Relaxed structures: P63mc MoN(10-10) on P63/mcm Zr5Al3C(10-10)

3 cells of MoN(10-10) on 2 of Zr5Al3C(10-10), with [1-210] along [0001]; the film is strained by −1.9% and −2.0% in the plane and +2.7% along its normal. The learned potential PET-MAD placed the film on the substrate, for up to three pairs of terminations. DFT then relaxed up to 6 Å on each side of the interface, with the rest of the substrate held and the rest of the film rigid, and the same atoms of each slab alone.

The interface (24 Al, 8 C, 72 Mo, 72 N and 40 Zr atoms), relaxed in r2SCAN+rVV10:
216
Lattice="5.6168 0 0 0 16.5938 0 0 0 43.2" pbc="T T F"
Al 1.403 2.499 7.489
Al 4.21 5.797 7.494
Al 1.403 10.796 7.489
Al 4.21 14.094 7.494
Zr 0.007 -0.001 7.991
Zr 2.806 0.001 7.987
Zr 0.007 8.296 7.991
Zr 2.806 8.298 7.987
Zr 4.216 3.215 8.811
Zr 1.41 5.079 8.811
Zr 4.216 11.512 8.811
Zr 1.41 13.376 8.811
Al 4.211 0.798 10.351
Zr 1.406 2.278 10.36
C 0.001 4.146 10.393
C 2.81 4.147 10.391
Zr 4.217 6.014 10.361
Al 1.407 7.496 10.354
Al 4.211 9.095 10.351
Zr 1.406 10.575 10.36
C 0.001 12.443 10.393
C 2.81 12.444 10.391
Zr 4.217 14.31 10.361
Al 1.407 15.793 10.354
Zr 4.214 3.213 11.985
Zr 1.407 5.08 11.985
Zr 4.214 11.51 11.985
Zr 1.407 13.377 11.985
Zr 0 0 12.753
Zr 2.808 0 12.753
Zr 0 8.297 12.753
Zr 2.808 8.297 12.753
Al 1.404 2.486 13.237
Al 4.213 5.811 13.237
Al 1.404 10.783 13.237
Al 4.213 14.107 13.237
Al 4.213 1.662 14.664
Al 1.404 6.635 14.664
Al 4.213 9.959 14.664
Al 1.404 14.932 14.664
Zr 0 4.148 15.148
Zr 2.808 4.148 15.148
Zr 0 12.445 15.148
Zr 2.808 12.445 15.148
Zr 4.247 15.7 15.945
Zr 1.44 0.926 15.953
Zr 4.221 7.375 15.982
Zr 1.39 9.194 15.998
Al 1.448 3.311 17.497
Al 4.251 4.987 17.518
Zr 4.154 10.123 17.479
Al 1.114 11.617 17.516
Al 4.264 13.29 17.468
Zr 1.438 14.764 17.512
C 0.059 0.025 17.578
C 2.872 -0.001 17.564
Zr 4.265 1.859 17.559
Zr 1.432 6.438 17.579
C 0.026 8.287 17.644
C 2.828 8.252 17.631
Zr 1.502 0.932 19.227
Zr 4.316 15.624 19.212
Zr 4.308 7.37 19.306
Zr 1.499 9.253 19.353
Zr 2.637 12.31 19.581
Zr 2.897 4.018 19.84
Zr 0.095 4.128 19.847
Zr 5.335 12.782 20.036
Al 4.402 10.197 20.088
Al 1.575 15.067 20.344
Al 4.362 1.556 20.372
Al 1.562 6.581 20.424
N 1.543 13.316 21.003
N 4.489 14.739 21.354
N 4.382 3.744 21.546
N 1.571 3.873 21.61
N 4.42 9.15 21.595
N 1.613 9.512 21.609
Mo 0.036 16.389 22.171
Mo 3.152 16.354 22.161
Mo 3.138 5.314 22.346
Mo 3.212 10.834 22.33
Mo 0.079 5.297 22.399
Mo 0.123 10.802 22.377
Mo 0.243 2.478 22.53
Mo 2.954 2.483 22.532
Mo 0.326 8.041 22.515
Mo 2.884 8.049 22.481
Mo 3.013 13.555 22.477
Mo 0.315 13.602 22.621
N 1.609 0.983 23.215
N 4.397 1.045 23.335
N 1.618 6.527 23.336
N 4.409 6.698 23.255
N 1.645 12.066 23.267
N 4.449 12.238 23.34
N 3.055 15.093 23.991
N 0.218 3.978 24.12
N 3.005 4.006 24.089
N 0.225 9.49 24.119
N 3.009 9.541 24.079
N 0.199 15.086 24.077
Mo 1.629 2.526 24.773
Mo 4.398 2.539 24.797
Mo 1.66 8.066 24.79
Mo 4.385 8.069 24.809
Mo 1.699 13.613 24.799
Mo 4.38 13.631 24.897
Mo 4.429 5.298 25.046
Mo 1.658 16.366 25.041
Mo 1.621 5.308 25.073
Mo 1.61 10.837 25.057
Mo 4.443 10.835 25.051
Mo 4.393 16.369 25.071
N 0.212 1.23 25.774
N 3.019 1.251 25.818
N 0.207 6.782 25.783
N 3.031 6.769 25.827
N 0.221 12.33 25.796
N 3.026 12.295 25.832
N 1.622 3.766 26.593
N 4.415 3.851 26.592
N 1.626 9.316 26.6
N 4.417 9.389 26.61
N 1.634 14.845 26.589
N 4.408 14.929 26.636
Mo 0.266 5.275 27.302
Mo 2.966 5.281 27.335
Mo 0.266 10.806 27.302
Mo 2.966 10.812 27.335
Mo 0.266 16.337 27.302
Mo 2.966 16.343 27.335
Mo 0.155 2.516 27.595
Mo 3.075 2.51 27.63
Mo 0.155 8.048 27.595
Mo 3.075 8.042 27.63
Mo 0.155 13.579 27.595
Mo 3.075 13.573 27.63
N 4.434 1.009 28.352
N 1.597 1.076 28.355
N 4.434 6.54 28.352
N 1.597 6.607 28.355
N 1.597 12.138 28.355
N 4.434 12.071 28.352
N 0.202 4.045 29.105
N 0.202 9.576 29.105
N 0.202 15.108 29.105
N 3.005 4.024 29.156
N 3.005 9.556 29.156
N 3.005 15.087 29.156
Mo 1.556 2.571 29.861
Mo 4.451 2.555 29.868
Mo 1.556 8.102 29.861
Mo 4.451 8.086 29.868
Mo 1.556 13.634 29.861
Mo 4.451 13.618 29.868
Mo 1.561 5.336 30.17
Mo 4.455 5.32 30.163
Mo 1.561 10.867 30.17
Mo 4.455 10.851 30.163
Mo 1.561 16.398 30.17
Mo 4.455 16.383 30.163
N 3.004 1.233 30.881
N 0.201 1.259 30.925
N 0.201 6.79 30.925
N 3.004 6.764 30.881
N 0.201 12.322 30.925
N 3.004 12.296 30.881
N 4.417 3.802 31.676
N 1.599 3.858 31.672
N 4.417 9.333 31.676
N 1.599 9.389 31.672
N 1.599 14.921 31.672
N 4.417 14.864 31.676
Mo 0.156 5.284 32.478
Mo 3.052 5.273 32.49
Mo 0.156 10.815 32.478
Mo 3.052 10.804 32.49
Mo 0.156 16.346 32.478
Mo 3.052 16.335 32.49
Mo 2.959 2.55 32.641
Mo 2.959 8.081 32.641
Mo 2.959 13.612 32.641
Mo 0.246 2.56 32.663
Mo 0.246 8.091 32.663
Mo 0.246 13.623 32.663
N 1.606 1.08 33.387
N 4.41 1.149 33.368
N 1.606 6.612 33.387
N 4.41 6.68 33.368
N 1.606 12.143 33.387
N 4.41 12.211 33.368
N 3.015 3.916 34.282
N 0.206 3.994 34.311
N 3.015 9.447 34.282
N 0.206 9.525 34.311
N 3.015 14.979 34.282
N 0.206 15.056 34.311
Mo 1.558 2.519 34.942
Mo 4.472 2.505 34.935
Mo 4.472 8.037 34.935
Mo 1.558 8.05 34.942
Mo 1.558 13.582 34.942
Mo 4.472 13.568 34.935
Mo 1.706 5.41 35.025
Mo 4.33 5.41 34.977
Mo 1.706 10.941 35.025
Mo 4.33 10.941 34.977
Mo 1.706 16.472 35.025
Mo 4.33 16.472 34.977
N 0.206 1.099 35.719
N 3.018 1.23 35.742
N 0.206 6.63 35.719
N 3.018 6.762 35.742
N 0.206 12.162 35.719
N 3.018 12.293 35.742

The strained slab of P63mc MoN(10-10) alone (72 Mo and 72 N atoms), relaxed in r2SCAN+rVV10:
144
Lattice="5.6168 0 0 0 16.5938 0 0 0 28" pbc="T T F"
N 4.431 3.807 6.965
N 1.621 3.94 7.003
N 4.43 9.338 6.964
N 1.621 9.471 7.002
N 4.431 14.869 6.965
N 1.621 15.002 7.002
Mo 0.069 5.218 7.708
Mo 3.17 5.218 7.699
Mo 0.068 10.75 7.706
Mo 3.17 10.751 7.697
Mo 0.069 16.28 7.707
Mo 3.17 16.281 7.698
Mo 0.311 2.55 7.825
Mo 2.931 2.552 7.82
Mo 0.311 8.083 7.825
Mo 2.931 8.085 7.82
Mo 0.311 13.612 7.824
Mo 2.93 13.614 7.819
N 1.623 1.035 8.473
N 4.427 1.174 8.484
N 1.622 6.567 8.472
N 4.427 6.706 8.484
N 1.623 12.097 8.475
N 4.427 12.237 8.485
N 0.226 3.962 9.392
N 3.019 3.955 9.38
N 0.226 9.494 9.392
N 3.019 9.486 9.379
N 0.226 15.025 9.392
N 3.019 15.017 9.38
Mo 1.621 2.514 10.079
Mo 4.433 2.524 10.095
Mo 1.62 8.046 10.079
Mo 4.433 8.056 10.095
Mo 1.62 13.577 10.079
Mo 4.433 13.587 10.095
Mo 1.645 5.314 10.281
Mo 4.413 5.292 10.259
Mo 1.646 10.845 10.282
Mo 4.413 10.823 10.259
Mo 1.646 16.376 10.281
Mo 4.413 16.354 10.259
N 0.215 1.231 11.065
N 3.035 1.242 11.087
N 0.215 6.763 11.065
N 3.034 6.774 11.086
N 0.215 12.294 11.065
N 3.034 12.305 11.087
N 1.627 3.781 11.869
N 4.421 3.866 11.867
N 1.627 9.312 11.869
N 4.421 9.398 11.867
N 1.627 14.844 11.869
N 4.421 14.929 11.867
Mo 0.271 5.275 12.559
Mo 2.972 5.282 12.593
Mo 0.271 10.807 12.559
Mo 2.972 10.813 12.593
Mo 0.271 16.338 12.559
Mo 2.972 16.344 12.593
Mo 0.16 2.517 12.853
Mo 3.081 2.511 12.887
Mo 0.16 8.048 12.853
Mo 3.081 8.043 12.887
Mo 0.16 13.58 12.853
Mo 3.081 13.574 12.887
N 4.439 1.01 13.61
N 1.602 1.077 13.613
N 4.439 6.541 13.61
N 1.602 6.608 13.613
N 1.602 12.139 13.613
N 4.439 12.072 13.61
N 0.207 4.046 14.362
N 3.01 4.025 14.413
N 0.207 9.577 14.362
N 3.01 9.556 14.413
N 0.207 15.109 14.362
N 3.01 15.088 14.413
Mo 1.562 2.572 15.118
Mo 4.457 2.556 15.126
Mo 1.562 8.103 15.118
Mo 4.457 8.087 15.126
Mo 1.562 13.634 15.118
Mo 4.457 13.618 15.126
Mo 1.566 5.336 15.428
Mo 4.46 5.321 15.42
Mo 1.566 10.868 15.428
Mo 4.46 10.852 15.42
Mo 1.566 16.399 15.428
Mo 4.46 16.384 15.42
N 3.01 1.234 16.138
N 3.01 6.765 16.138
N 3.01 12.296 16.138
N 0.206 1.26 16.182
N 0.206 6.791 16.182
N 0.206 12.322 16.182
N 4.422 3.802 16.933
N 1.605 3.859 16.929
N 4.422 9.334 16.933
N 1.605 9.39 16.929
N 1.605 14.921 16.929
N 4.422 14.865 16.933
Mo 0.161 5.284 17.735
Mo 3.058 5.274 17.747
Mo 0.161 10.816 17.735
Mo 3.058 10.805 17.747
Mo 0.161 16.347 17.735
Mo 3.058 16.336 17.747
Mo 0.251 2.561 17.921
Mo 2.964 2.551 17.899
Mo 0.251 8.092 17.921
Mo 2.964 8.082 17.899
Mo 0.251 13.623 17.921
Mo 2.964 13.613 17.899
N 1.611 1.081 18.645
N 4.415 1.149 18.625
N 1.611 6.612 18.645
N 4.415 6.681 18.625
N 1.611 12.144 18.645
N 4.415 12.212 18.625
N 3.02 3.917 19.539
N 3.02 9.448 19.539
N 3.02 14.979 19.539
N 0.211 3.994 19.568
N 0.211 9.526 19.568
N 0.211 15.057 19.568
Mo 1.564 2.52 20.199
Mo 4.478 2.506 20.193
Mo 4.335 5.41 20.234
Mo 4.478 8.037 20.193
Mo 1.564 8.051 20.199
Mo 4.335 10.942 20.234
Mo 1.564 13.582 20.199
Mo 4.478 13.569 20.193
Mo 4.335 16.473 20.234
Mo 1.711 5.41 20.282
Mo 1.711 10.942 20.282
Mo 1.711 16.473 20.282
N 0.212 1.1 20.977
N 3.023 1.231 21
N 0.212 6.631 20.977
N 3.023 6.763 21
N 0.212 12.162 20.977
N 3.023 12.294 21

The interface (24 Al, 8 C, 72 Mo, 72 N and 40 Zr atoms), relaxed in r2SCAN+rVV10:
216
Lattice="5.6168 0 0 0 16.5938 0 0 0 43.2" pbc="T T F"
Al 1.403 2.499 7.473
Al 4.21 5.797 7.478
Al 1.403 10.796 7.473
Al 4.21 14.094 7.478
Zr 0.007 -0.001 7.975
Zr 2.806 0.001 7.971
Zr 0.007 8.296 7.975
Zr 2.806 8.298 7.971
Zr 4.216 3.215 8.795
Zr 1.41 5.079 8.795
Zr 4.216 11.512 8.795
Zr 1.41 13.376 8.795
Al 4.211 0.798 10.335
Zr 1.406 2.278 10.344
Zr 4.217 6.014 10.345
Al 1.407 7.496 10.338
Al 4.211 9.095 10.335
Zr 1.406 10.575 10.344
Zr 4.217 14.31 10.345
Al 1.407 15.793 10.338
C 0.001 4.146 10.377
C 2.81 4.147 10.375
C 0.001 12.443 10.377
C 2.81 12.444 10.375
Zr 4.214 3.213 11.969
Zr 1.407 5.08 11.969
Zr 4.214 11.51 11.969
Zr 1.407 13.377 11.969
Zr 0 0 12.737
Zr 2.808 0 12.737
Zr 0 8.297 12.737
Zr 2.808 8.297 12.737
Al 1.404 2.486 13.221
Al 4.213 5.811 13.221
Al 1.404 10.783 13.221
Al 4.213 14.107 13.221
Al 4.213 1.662 14.649
Al 1.404 6.635 14.649
Al 4.213 9.959 14.649
Al 1.404 14.932 14.649
Zr 0 4.148 15.132
Zr 2.808 4.148 15.132
Zr 0 12.445 15.132
Zr 2.808 12.445 15.132
Zr 1.423 0.913 15.928
Zr 4.221 7.384 15.947
Zr 1.425 9.227 15.934
Zr 4.243 15.656 15.921
Zr 4.228 1.827 17.481
Al 1.342 3.362 17.535
Al 4.102 4.931 17.55
Zr 1.405 6.474 17.483
Zr 4.256 10.193 17.539
Al 1.457 11.595 17.5
Al 4.267 13.293 17.505
Zr 1.461 14.691 17.518
C 0.048 16.582 17.522
C 2.856 16.567 17.525
C 0.04 8.336 17.555
C 2.839 8.321 17.552
Zr 1.493 0.806 19.16
Zr 4.289 7.518 19.181
Zr 1.491 9.256 19.228
Zr 4.308 15.674 19.188
Zr 2.93 12.411 19.862
Zr 0.111 12.489 19.856
Al 4.366 1.969 20.136
Al 1.563 6.313 20.122
Zr 1.808 3.565 20.288
Zr 4.615 4.769 20.314
Al 1.56 14.934 20.335
Al 4.381 9.952 20.434
N 1.651 1.6 21.362
N 4.462 6.766 21.468
N 1.591 12.608 21.577
N 4.407 12.597 21.627
N 1.645 7.132 21.742
N 4.436 1.298 21.832
Mo 2.886 16.54 22.082
Mo 0.367 16.563 22.135
Mo 0.353 11.079 22.371
Mo 2.91 11.094 22.399
Mo 0.414 5.529 22.467
Mo 2.942 5.544 22.471
Mo 0.093 8.319 22.479
Mo 3.164 8.319 22.515
Mo 0.175 2.755 22.558
Mo 3.184 2.776 22.571
Mo 0.217 13.923 22.568
Mo 3.03 13.92 22.565
N 4.424 15.382 23.232
N 4.483 4.25 23.337
N 1.63 9.681 23.266
N 4.443 9.842 23.322
N 1.665 4.145 23.387
N 1.631 15.391 23.375
N 0.257 1.259 24.122
N 0.213 6.877 24.12
N 3.07 6.937 24.144
N 0.224 12.359 24.129
N 3.038 12.422 24.138
N 3.015 1.364 24.154
Mo 4.517 2.769 24.84
Mo 1.58 8.329 24.829
Mo 4.513 8.339 24.814
Mo 1.589 13.845 24.816
Mo 4.481 13.856 24.79
Mo 1.567 2.758 24.88
Mo 1.693 0.018 25.141
Mo 4.378 0.018 25.079
Mo 1.698 5.567 25.088
Mo 4.401 5.55 25.065
Mo 1.685 11.087 25.099
Mo 4.401 11.082 25.079
N 3.065 4.047 25.84
N 0.23 9.645 25.848
N 3.05 9.585 25.834
N 3.048 15.109 25.836
N 0.221 15.171 25.827
N 0.237 4.105 25.854
N 4.455 1.515 26.604
N 4.46 7.057 26.599
N 4.457 12.598 26.587
N 1.654 1.495 26.695
N 1.652 7.026 26.671
N 1.652 12.563 26.652
Mo 0.201 0.056 27.347
Mo 0.201 5.587 27.347
Mo 0.201 11.118 27.347
Mo 3.096 0.04 27.354
Mo 3.096 5.571 27.354
Mo 3.096 11.102 27.354
Mo 3.1 2.805 27.649
Mo 3.1 8.336 27.649
Mo 3.1 13.867 27.649
Mo 0.206 2.82 27.656
Mo 0.206 8.351 27.656
Mo 0.206 13.883 27.656
N 1.651 4.273 28.361
N 4.464 4.294 28.412
N 1.651 9.804 28.361
N 4.464 9.825 28.412
N 1.651 15.335 28.361
N 4.464 15.357 28.412
N 0.244 1.324 29.161
N 3.081 1.257 29.165
N 3.081 6.788 29.165
N 0.244 6.855 29.161
N 3.081 12.32 29.165
N 0.244 12.387 29.161
Mo 1.72 2.759 29.887
Mo 4.42 2.765 29.92
Mo 1.72 8.29 29.887
Mo 4.42 8.297 29.92
Mo 1.72 13.822 29.887
Mo 4.42 13.828 29.92
Mo 1.609 0.001 30.18
Mo 1.609 5.532 30.18
Mo 4.529 5.526 30.214
Mo 1.609 11.063 30.18
Mo 4.529 11.057 30.214
Mo 4.529 16.589 30.214
N 0.266 4.042 30.939
N 3.061 4.121 30.935
N 0.266 9.573 30.939
N 3.061 9.652 30.935
N 0.266 15.104 30.939
N 3.061 15.184 30.935
N 1.669 1.494 31.696
N 4.47 1.492 31.714
N 1.669 7.025 31.696
N 4.47 7.023 31.714
N 1.669 12.556 31.696
N 4.47 12.555 31.714
Mo 0.272 0.038 32.504
Mo 3.053 0.055 32.538
Mo 0.272 5.57 32.504
Mo 3.053 5.586 32.538
Mo 0.272 11.101 32.504
Mo 3.053 11.117 32.538
Mo 0.267 2.757 32.697
Mo 3.064 2.771 32.684
Mo 0.267 8.288 32.697
Mo 3.064 8.302 32.684
Mo 0.267 13.819 32.697
Mo 3.064 13.833 32.684
N 1.664 4.204 33.412
N 4.474 4.205 33.403
N 1.664 9.736 33.412
N 4.474 9.736 33.403
N 1.664 15.267 33.412
N 4.474 15.267 33.403
N 3.071 1.415 34.336
N 3.071 6.946 34.336
N 3.071 12.477 34.336
N 0.265 1.332 34.352
N 0.265 6.863 34.352
N 0.265 12.394 34.352
Mo 1.611 2.815 34.982
Mo 4.529 2.818 34.978
Mo 1.76 5.446 35.022
Mo 4.387 5.449 35.01
Mo 1.611 8.346 34.982
Mo 4.529 8.349 34.978
Mo 1.76 10.977 35.022
Mo 4.387 10.98 35.01
Mo 1.611 13.878 34.982
Mo 4.529 13.88 34.978
Mo 1.76 16.509 35.022
Mo 4.387 16.511 35.01
N 0.262 4.234 35.746
N 0.262 9.765 35.746
N 0.262 15.297 35.746
N 3.071 4.107 35.771
N 3.071 9.639 35.771
N 3.071 15.17 35.771

The strained slab of P63mc MoN(10-10) alone (72 Mo and 72 N atoms), relaxed in r2SCAN+rVV10:
144
Lattice="5.6168 0 0 0 16.5938 0 0 0 28" pbc="T T F"
N 4.509 1.425 7.019
N 1.703 1.552 6.959
N 4.509 6.957 7.019
N 1.703 7.084 6.96
N 4.509 12.488 7.018
N 1.703 12.615 6.959
Mo 0.437 0.147 7.7
Mo 2.968 0.139 7.728
Mo 0.436 5.68 7.701
Mo 2.968 5.671 7.729
Mo 0.437 11.211 7.7
Mo 2.968 11.202 7.728
Mo 0.23 2.805 7.841
Mo 3.176 2.794 7.832
Mo 0.23 8.337 7.841
Mo 3.176 8.327 7.832
Mo 0.229 13.868 7.841
Mo 3.177 13.858 7.832
N 4.507 4.307 8.426
N 4.507 9.84 8.428
N 4.507 15.371 8.429
N 1.697 4.195 8.496
N 1.697 9.727 8.498
N 1.697 15.258 8.498
N 0.284 1.372 9.391
N 3.098 1.421 9.4
N 0.284 6.904 9.391
N 3.098 6.953 9.4
N 0.284 12.435 9.391
N 3.098 12.484 9.4
Mo 1.665 2.828 10.108
Mo 4.53 2.845 10.083
Mo 1.665 8.36 10.108
Mo 4.53 8.377 10.083
Mo 1.665 13.891 10.108
Mo 4.53 13.908 10.083
Mo 4.463 0.047 10.261
Mo 1.722 0.056 10.277
Mo 1.722 5.588 10.276
Mo 4.464 5.578 10.261
Mo 1.722 11.119 10.276
Mo 4.463 11.109 10.261
N 0.281 4.138 11.084
N 3.104 4.093 11.081
N 3.104 9.624 11.081
N 0.281 9.67 11.085
N 0.281 15.201 11.085
N 3.104 15.155 11.081
N 4.507 1.548 11.838
N 4.507 7.079 11.838
N 4.507 12.61 11.838
N 1.698 1.512 11.905
N 1.698 7.043 11.905
N 1.698 12.575 11.905
Mo 0.247 0.084 12.575
Mo 3.142 0.068 12.583
Mo 0.247 5.615 12.575
Mo 3.142 5.599 12.583
Mo 0.247 11.146 12.575
Mo 3.142 11.13 12.583
Mo 0.251 2.848 12.885
Mo 3.146 2.833 12.877
Mo 0.251 8.38 12.885
Mo 3.146 8.364 12.877
Mo 0.251 13.911 12.885
Mo 3.146 13.895 12.877
N 1.696 4.301 13.59
N 4.51 4.322 13.641
N 1.696 9.832 13.59
N 4.51 9.854 13.641
N 1.696 15.363 13.59
N 4.51 15.385 13.641
N 3.127 1.285 14.394
N 0.289 1.352 14.39
N 3.127 6.817 14.394
N 0.289 6.883 14.39
N 3.127 12.348 14.394
N 0.289 12.415 14.39
Mo 1.765 2.787 15.115
Mo 4.465 2.794 15.149
Mo 1.765 8.319 15.115
Mo 4.465 8.325 15.149
Mo 1.765 13.85 15.115
Mo 4.465 13.856 15.149
Mo 1.654 0.029 15.409
Mo 4.574 0.023 15.443
Mo 1.654 5.56 15.409
Mo 4.574 5.554 15.443
Mo 1.654 11.091 15.409
Mo 4.574 11.086 15.443
N 0.311 4.07 16.168
N 3.106 4.149 16.164
N 0.311 9.601 16.168
N 3.106 9.681 16.164
N 0.311 15.132 16.168
N 3.106 15.212 16.164
N 1.715 1.522 16.925
N 4.515 1.52 16.943
N 1.715 7.053 16.925
N 4.515 7.052 16.943
N 1.715 12.585 16.925
N 4.515 12.583 16.943
Mo 0.318 0.067 17.733
Mo 0.318 5.598 17.733
Mo 0.318 11.129 17.733
Mo 3.098 0.083 17.766
Mo 3.098 5.614 17.766
Mo 3.098 11.146 17.766
Mo 0.312 2.785 17.926
Mo 3.109 2.799 17.913
Mo 0.312 8.316 17.926
Mo 3.109 8.33 17.913
Mo 0.312 13.848 17.926
Mo 3.109 13.861 17.913
N 1.709 4.233 18.641
N 4.519 4.233 18.631
N 1.709 9.764 18.641
N 4.519 9.764 18.631
N 1.709 15.295 18.641
N 4.519 15.295 18.631
N 0.31 1.36 19.581
N 3.117 1.443 19.564
N 0.31 6.891 19.581
N 3.117 6.974 19.564
N 0.31 12.422 19.581
N 3.117 12.505 19.564
Mo 1.656 2.843 20.21
Mo 4.574 2.846 20.207
Mo 4.433 5.477 20.239
Mo 1.656 8.375 20.21
Mo 4.574 8.377 20.207
Mo 4.433 11.008 20.239
Mo 1.656 13.906 20.21
Mo 4.574 13.909 20.207
Mo 4.433 16.539 20.239
Mo 1.805 5.474 20.25
Mo 1.805 11.005 20.25
Mo 1.805 16.537 20.25
N 3.117 4.136 20.999
N 0.307 4.262 20.975
N 3.117 9.667 20.999
N 0.307 9.793 20.975
N 3.117 15.198 20.999
N 0.307 15.325 20.975
